Relaxed point defects in Gd12Ga4O23 (Pm)

Each is one defect in a periodic cell, named by the atoms that it adds and removes. Nearby atoms may have rearranged, and its site needn't be the most stable one. Unless it was free, the lattice is the bulk crystal's, which may come from another functional.

One Ga vacancy (Ga7Gd24O46, net moment 57 μB), relaxed in r2SCAN:
77
Lattice="0 9.0127 0 -0.0064 0 10.9586 11.2345 9.0127 10.9521" pbc="T T T"
O 0.139 3.025 0.75
O 0.139 5.987 0.75
Gd 1.435 1.917 2.218
Gd 1.435 7.095 2.218
O 2.176 9.012 3.291
O 2.719 3.169 3.457
O 2.719 5.843 3.457
Gd 1.167 4.506 4.813
Gd 4.444 6.243 5.011
Gd 4.444 11.781 5.011
Ga 2.083 9.012 5.136
O 0.301 9.012 5.689
O 6.061 13.518 5.932
O 2.893 7.582 6.002
O 2.893 10.443 6.002
O 3.203 4.506 6.132
O 5.79 7.565 6.239
O 5.79 10.459 6.239
O 0.149 3.071 6.277
O 0.149 5.941 6.277
Gd 4.392 9.012 7.472
Gd 6.739 6.23 7.742
Gd 6.739 11.794 7.742
Gd 1.249 1.73 7.791
Gd 1.249 7.281 7.791
Ga 3.469 4.506 7.943
O 2.404 9.012 8.449
O 5.189 4.506 8.639
O 8.239 7.601 8.819
O 8.239 10.423 8.819
O 2.663 3.118 8.894
O 2.663 5.894 8.894
O 8.036 13.518 8.868
O 5.401 7.572 8.978
O 5.401 10.453 8.978
Gd 1.141 4.506 10.223
Gd 6.73 9.012 10.162
Gd 9.896 10.896 10.381
Gd 9.896 16.141 10.381
Gd 4.368 6.299 10.528
Gd 4.368 11.725 10.528
Ga 7.679 13.518 10.667
O 6.002 13.518 11.449
O 9.029 9.012 11.495
O 3.13 4.506 11.614
O 8.516 12.142 11.611
O 8.516 14.895 11.611
O 5.882 7.584 11.7
O 5.882 10.44 11.7
O 3.09 7.462 11.852
O 3.09 10.562 11.852
Gd 4.435 9.012 12.875
Gd 10.083 13.518 13
Gd 6.788 6.25 13.221
Gd 6.788 11.774 13.221
Ga 9.135 9.012 13.334
Ga 3.53 4.506 13.397
O 5.217 4.506 14.154
O 8.358 7.625 14.296
O 8.358 10.399 14.296
O 8.063 13.518 14.329
O 5.453 7.566 14.467
O 5.453 10.458 14.467
O 11.09 12.069 14.481
O 11.09 14.968 14.481
Gd 6.758 9.012 15.704
Gd 10.016 10.822 16.008
Gd 10.016 16.215 16.008
Ga 7.754 13.518 16.138
O 8.797 9.012 17.054
O 8.532 12.119 17.099
O 8.532 14.918 17.099
Gd 10.062 13.518 18.444
Ga 9.064 9.012 18.867
O 10.741 9.012 19.711
O 11.047 12.106 19.937
O 11.047 14.931 19.937
